Relaxed structures from a DFT study of the aqueous cleavage of the Si-O bond of Si(CH3)(OH)2-OSi(OH)3 (a cluster model of a low-k organosilicate) by acid hydrolysis with H3O⁺; 3 further explicit waters

They can include metastable forms and fragments. Learned potentials proposed many of the starting structures.

The reactants' complex (1 C, 17 H, 10 O and 2 Si atoms, charge +1, singlet), relaxed in B3LYP-D4 in a continuum of water:
30
pbc="F F F"
C 2.907 -1.699 -0.694
Si 1.478 -0.552 -0.774
O 0.028 -1.351 -0.934
O 1.541 0.511 -2.038
O 1.385 0.389 0.561
Si 0.422 1.202 1.599
O -0.167 2.552 0.908
O 1.243 1.617 2.946
O -0.805 0.232 2.083
O -2.069 0.155 -1.497
O -0.595 2.266 -1.819
O -0.614 -2.419 1.489
O -3.176 0.523 0.743
H 2.782 -2.404 0.144
H 2.989 -2.283 -1.625
H 3.846 -1.143 -0.545
H -0.25 -1.884 -0.146
H 1.767 0.186 -2.924
H -0.37 2.543 -0.057
H 1.947 2.281 2.884
H -0.709 -0.749 1.982
H -1.617 1.042 -1.702
H -1.307 -0.487 -1.32
H -2.399 0.436 1.348
H -0.761 2.986 -2.448
H -2.573 0.279 -0.59
H 0.073 -2.955 1.918
H -1.44 -2.916 1.606
H -3.794 -0.18 1.002
H 0.238 1.821 -2.1

The products' complex (1 C, 17 H, 10 O and 2 Si atoms, charge +1, singlet), relaxed in B3LYP-D4 in a continuum of water:
30
pbc="F F F"
C -0.742 3.307 -2.044
Si -0.338 1.955 -0.868
O -1.498 1.739 0.314
O -0.294 0.48 -1.608
O -0.931 -0.432 1.784
Si -1.295 -1.869 1.119
O -1.732 -1.527 -0.428
O 0.082 -2.762 1.206
O -2.425 -2.741 1.9
O 1.116 2.284 -0.187
O 1.71 0.482 1.851
O 2.083 -0.814 -1.871
O 2.368 -1.61 0.497
H 0.031 3.377 -2.827
H -0.789 4.278 -1.524
H -1.712 3.124 -2.531
H -1.789 2.508 0.829
H -0.879 -0.244 -1.28
H -2.066 -2.227 -1.01
H 0.036 -3.73 1.255
H -3.353 -2.458 1.892
H 2.265 -1.318 -0.508
H 1.421 1.703 0.547
H -1.247 0.396 1.334
H 2.149 0.724 2.681
H 0.803 0.181 2.084
H 1.998 -1.53 -2.52
H 1.212 -0.341 -1.868
H 1.566 -2.165 0.725
H 2.248 -0.767 1.058

An intermediate (1 C, 17 H, 10 O and 2 Si atoms, charge +1, singlet), relaxed in B3LYP-D4 in a continuum of water:
30
pbc="F F F"
C -1.971 -1.133 1.112
Si -0.172 -1.075 0.673
O 0.421 -1.737 -0.731
O 0.893 -0.313 1.688
O -0.403 0.507 -0.374
Si -0.001 0.711 -1.993
O -0.41 2.205 -2.444
O 1.611 0.512 -2.167
O -0.898 -0.277 -2.929
O -1.239 2.508 0.886
O 0.204 -2.72 1.571
O -0.01 4.314 -0.782
O 2.665 -3.501 1.592
H -2.199 -1.845 1.918
H -2.32 -0.135 1.417
H -2.552 -1.425 0.221
H 0.655 -2.676 -0.752
H 1.081 0.618 1.497
H -0.195 2.993 -1.886
H 1.97 -0.333 -1.852
H -0.802 -1.227 -2.762
H -0.797 1.333 0.143
H -0.868 3.278 0.392
H -2.204 2.61 0.848
H -0.155 -2.819 2.469
H 1.176 -3.031 1.594
H -0.44 5.142 -1.051
H 0.901 4.56 -0.553
H 3.252 -2.799 1.267
H 2.807 -4.247 0.987
